Relaxed structures from a DFT study of the aqueous equilibrium [In(H2O)6]³⁺ + C3H6NO2⁻ ⇌ [In(C3H7NO2)(OH)(H2O)4]²⁺ + H2O; ligand, in any protonation state: β-alaninate

They can include metastable forms and fragments. Learned potentials proposed many of the starting structures.

A dissolved species (3 C, 16 H, 1 In, 1 N and 7 O atoms, charge +2, singlet), relaxed in B3LYP-D4 in a continuum of water:
28
pbc="F F F"
In -1.376 0.191 -0.224
N 2.667 0.465 -0.689
C 2.838 0.246 0.78
C 2.399 -1.148 1.213
C 0.937 -1.435 0.916
O 0.115 -0.48 1.186
O 0.597 -2.525 0.414
H 3.098 1.355 -0.968
H 3.135 -0.271 -1.233
H 2.26 1.027 1.289
H 3.901 0.39 1.012
H 3.023 -1.924 0.747
H 2.543 -1.217 2.304
O -1.407 2.186 0.821
O -2.977 -0.237 1.281
O -3.059 0.957 -1.497
O -1.694 -1.957 -0.765
O 0.103 0.606 -1.618
H 1.646 0.511 -1.01
H -1.66 -2.133 -1.72
H -2.897 0.891 -2.455
H -1.655 2.928 0.242
H -3.581 -0.957 1.031
H -3.921 0.532 -1.342
H -0.883 -2.393 -0.363
H -0.551 2.432 1.212
H -0.059 1.442 -2.081
H -3.541 0.52 1.516

A dissolved species (3 C, 14 H, 1 In, 1 N and 6 O atoms, charge +2, singlet), relaxed in B3LYP-D4 in a continuum of water:
25
pbc="F F F"
In -0.32 -0.669 0.419
N 0.976 0.033 -1.229
C 1.515 1.401 -0.998
C 0.415 2.437 -0.769
C -0.259 2.437 0.6
O -0.514 1.301 1.182
O -0.572 3.51 1.128
H 0.444 0.012 -2.106
H 1.751 -0.627 -1.354
H 2.194 1.351 -0.136
H 2.106 1.696 -1.877
H 0.836 3.438 -0.929
H -0.381 2.308 -1.524
O -0.213 -2.803 -0.217
O -1.554 -1.38 2.12
O -2.269 -0.486 -0.672
O 1.384 -1.113 1.808
H -2.366 -1.069 -1.445
H 2.027 -1.765 1.477
H -0.134 -2.953 -1.176
H -1.132 -2.056 2.678
H -2.453 0.415 -0.992
H -0.956 -3.356 0.082
H 1.903 -0.327 2.053
H -2.427 -1.734 1.878

A dissolved species (3 C, 18 H, 1 In, 1 N and 8 O atoms, charge +2, singlet), relaxed in B3LYP-D4 in a continuum of water:
31
pbc="F F F"
In -0.917 -1.355 0.058
N 2.374 1.446 -0.095
C 1.612 2.536 0.591
C 0.316 2.872 -0.127
C -0.687 1.734 -0.227
O -0.356 0.658 0.398
O -1.728 1.88 -0.892
H 1.879 0.534 -0.066
H 3.29 1.305 0.349
H 1.434 2.198 1.619
H 2.267 3.415 0.618
H -0.172 3.707 0.401
H 0.513 3.231 -1.151
O -0.324 -1.088 -2.248
O 1.511 -1.454 -0.1
O -0.082 -1.621 2.257
O -2.679 -1.221 1.575
O -1.196 -3.365 -0.189
O -2.793 -0.547 -1.052
H 2.552 1.673 -1.083
H 0.276 -1.765 -2.601
H 0.109 -0.238 -2.437
H 1.87 -1.872 -0.899
H 1.951 -1.901 0.642
H 0.396 -2.457 2.389
H 0.538 -0.924 2.528
H -3.539 -1.464 1.196
H -2.562 -1.776 2.364
H -0.496 -3.721 -0.757
H -2.573 0.428 -1.086
H -2.785 -0.846 -1.976

A dissolved species (3 C, 14 H, 1 In, 1 N and 6 O atoms, charge +2, singlet), relaxed in B3LYP-D4 in a continuum of water:
25
pbc="F F F"
In 1.531 0.394 -1.208
N -2.728 -0.515 1.357
C -1.7 -0.624 2.436
C -0.642 0.461 2.32
C 0.175 0.423 1.055
O 1.255 1.075 0.963
O -0.229 -0.241 0.043
H -2.276 -0.589 0.432
H -3.226 0.386 1.393
H -1.261 -1.627 2.356
H -2.225 -0.542 3.396
H 0.043 0.392 3.177
H -1.1 1.465 2.373
O 3.291 1.127 -1.925
O 0.217 2.121 -1.856
O 2.567 -1.476 -0.482
O 0.725 -0.732 -2.97
H -3.433 -1.26 1.433
H 3.143 2 -2.319
H -0.734 1.979 -1.709
H 0.306 2.369 -2.793
H 3.285 -1.789 -1.059
H 1.984 -2.242 -0.342
H -0.199 -1.023 -2.873
H 1.231 -1.532 -3.198

A dissolved species with 12 outer waters (3 C, 40 H, 1 In, 1 N and 19 O atoms, charge +2, singlet), relaxed in B3LYP-D4 in a continuum of water:
64
pbc="F F F"
In -1.346 -0.102 0.523
N 3.052 0.765 1.015
C 3.159 0.076 2.333
C 2.611 -1.34 2.273
C 1.16 -1.473 1.843
O 0.524 -0.386 1.614
O 0.669 -2.62 1.727
H 3.521 1.677 1.032
H 3.468 0.188 0.232
H 2.622 0.689 3.068
H 4.222 0.056 2.606
H 3.209 -1.967 1.593
H 2.705 -1.8 3.27
O -1.534 1.929 1.44
O -2.651 -0.801 2.167
O -3.235 0.088 -0.591
O -1.36 -2.263 -0.016
O -0.198 0.603 -1.108
H 2.063 0.928 0.783
H -1.15 -2.414 -0.984
H -3.11 0.022 -1.578
H -1.723 2.604 0.725
H -2.234 -1.445 2.807
H -3.823 0.859 -0.361
H -0.62 -2.637 0.525
H -0.669 2.243 1.834
H -0.806 0.809 -1.835
H -3.101 -0.079 2.664
O 0.941 2.921 -0.581
H 0.581 2.01 -0.812
H 1.666 3.1 -1.197
O -3.816 1.567 2.883
H -2.953 1.924 2.571
H -4.006 1.999 3.729
O -2.719 -0.441 -3.158
H -2.039 -1.151 -3.046
H -2.288 0.245 -3.69
O -4.854 2.012 0.323
H -4.625 1.944 1.278
H -4.613 2.917 0.072
O 3.928 -0.848 -1.043
H 4.548 -0.389 -1.654
H 3.082 -0.941 -1.543
O 0.841 2.917 2.143
H 0.766 3.811 2.511
H 1.034 3.042 1.182
O -1.403 -2.632 3.638
H -1.902 -3.462 3.689
H -0.683 -2.801 2.992
O 5.769 0.491 -2.657
H 5.4 1.248 -3.139
H 6.163 -0.066 -3.347
O -0.869 -2.413 -2.617
H -0.85 -3.274 -3.098
H 0.041 -2.034 -2.656
O -1.687 3.792 -0.468
H -0.732 3.658 -0.671
H -2.156 3.523 -1.273
O 1.484 -0.996 -2.355
H 1.664 -0.561 -3.203
H 0.886 -0.356 -1.856
O -0.92 -4.837 -3.911
H -0.125 -5.374 -3.759
H -0.978 -4.757 -4.876

A dissolved species with 12 outer waters (3 C, 38 H, 1 In, 1 N and 18 O atoms, charge +2, singlet), relaxed in B3LYP-D4 in a continuum of water:
61
pbc="F F F"
In 0.599 0.462 0.156
N 1.728 1.542 -1.425
C 2.453 2.74 -0.93
C 1.537 3.771 -0.266
C 1.025 3.428 1.126
O 0.647 2.227 1.383
O 0.955 4.323 1.994
H 1.071 1.817 -2.162
H 2.392 0.889 -1.868
H 3.227 2.399 -0.228
H 2.962 3.22 -1.779
H 2.069 4.729 -0.204
H 0.651 3.943 -0.905
O 0.515 -1.566 -0.757
O -0.693 -0.303 1.751
O -1.312 1.012 -0.831
O 2.513 -0.125 1.108
H -1.228 1.007 -1.822
H 2.9 -0.935 0.696
H 0.464 -1.535 -1.751
H -0.484 -0.088 2.701
H -2.059 0.376 -0.64
H -0.279 -2.064 -0.394
H 2.497 -0.262 2.101
H -0.993 -1.234 1.636
O -3.538 -0.61 -3.32
H -3.498 -1.436 -3.826
H -2.68 -0.157 -3.495
O 0.062 3.236 4.367
H -0.784 3.661 4.575
H 0.35 3.64 3.507
O 2.474 -0.368 3.742
H 1.565 -0.078 4.004
H 2.549 -1.285 4.049
O -0.064 0.534 4.202
H -0.062 1.529 4.264
H -0.557 0.214 4.973
O 0.789 -1.227 -3.401
H 0.726 -1.971 -4.018
H 1.756 -1.023 -3.306
O 3.178 -2.235 -0.458
H 3.532 -3.11 -0.238
H 2.206 -2.338 -0.556
O 3.335 -0.623 -2.693
H 4.121 -0.675 -3.257
H 3.48 -1.261 -1.957
O -1.571 -2.543 0.502
H -2.325 -2.046 0.1
H -1.848 -3.482 0.618
O -3.292 -0.772 -0.596
H -4.106 -0.477 -0.123
H -3.503 -0.796 -1.562
O -2.341 -5.162 0.849
H -2.152 -5.494 1.741
H -1.886 -5.783 0.257
O -1.094 0.715 -3.492
H -0.354 0.063 -3.577
H -0.91 1.428 -4.121
O -5.506 0.092 0.797
H -5.235 0.693 1.509
H -5.976 -0.625 1.251

A dissolved species with 12 outer waters (3 C, 42 H, 1 In, 1 N and 20 O atoms, charge +2, singlet), relaxed in B3LYP-D4 in a continuum of water:
67
pbc="F F F"
In -0.15 -0.086 -0.715
N -2.885 2.676 0.928
C -4.137 1.951 0.553
C -4.149 0.511 1.044
C -3.019 -0.37 0.544
O -2.228 0.168 -0.308
O -2.92 -1.54 0.967
H -2.079 2.424 0.323
H -3.015 3.691 0.856
H -4.975 2.498 1.003
H -4.233 2.009 -0.539
H -5.098 0.044 0.736
H -4.135 0.469 2.145
O -0.277 2.288 -0.379
O -0.84 0.895 -2.821
O 0.385 -2.071 0.198
O 0.143 0.391 1.559
O 1.785 0.169 -1.451
O -0.693 -1.764 -2.232
H -2.584 2.452 1.905
H 0.365 2.593 0.303
H -0.032 2.774 -1.204
H -0.364 1.745 -2.98
H -1.782 1.129 -2.796
H 0.652 -2.113 1.144
H 0.984 -2.685 -0.311
H 0.427 -0.367 2.129
H 0.802 1.12 1.693
H 1.737 0.577 -2.329
H -1.177 -1.392 -2.985
H -1.291 -2.44 -1.815
O 0.656 -1.886 2.886
H -0.184 -2.389 3.074
H 1.337 -2.201 3.498
O -1.706 -3.15 2.979
H -1.497 -3.909 2.382
H -2.186 -2.527 2.397
O 3.473 1.867 -0.302
H 2.819 1.215 -0.693
H 4.275 1.321 -0.132
O 2.074 -3.71 -1.062
H 1.729 -4.046 -1.904
H 2.758 -3.038 -1.31
O 0.511 3.269 -2.791
H 1.499 3.373 -2.732
H 0.17 4.086 -3.182
O -2.24 -3.459 -0.822
H -3.06 -3.787 -1.221
H -2.516 -2.767 -0.167
O 5.46 -0.057 0.027
H 4.944 -0.677 -0.543
H 6.297 0.08 -0.442
O 1.678 2.58 1.529
H 2.484 2.398 0.974
H 1.936 3.184 2.24
O 3.751 -1.606 -1.54
H 2.995 -0.944 -1.546
H 4.094 -1.611 -2.447
O 3.199 3.447 -2.518
H 3.408 2.937 -1.695
H 3.507 4.35 -2.346
O -1.77 1.575 3.272
H -1.248 2.126 3.874
H -1.106 1.116 2.711
O -1.12 -5.129 1.098
H -1.476 -4.614 0.337
H -0.163 -5.162 0.949
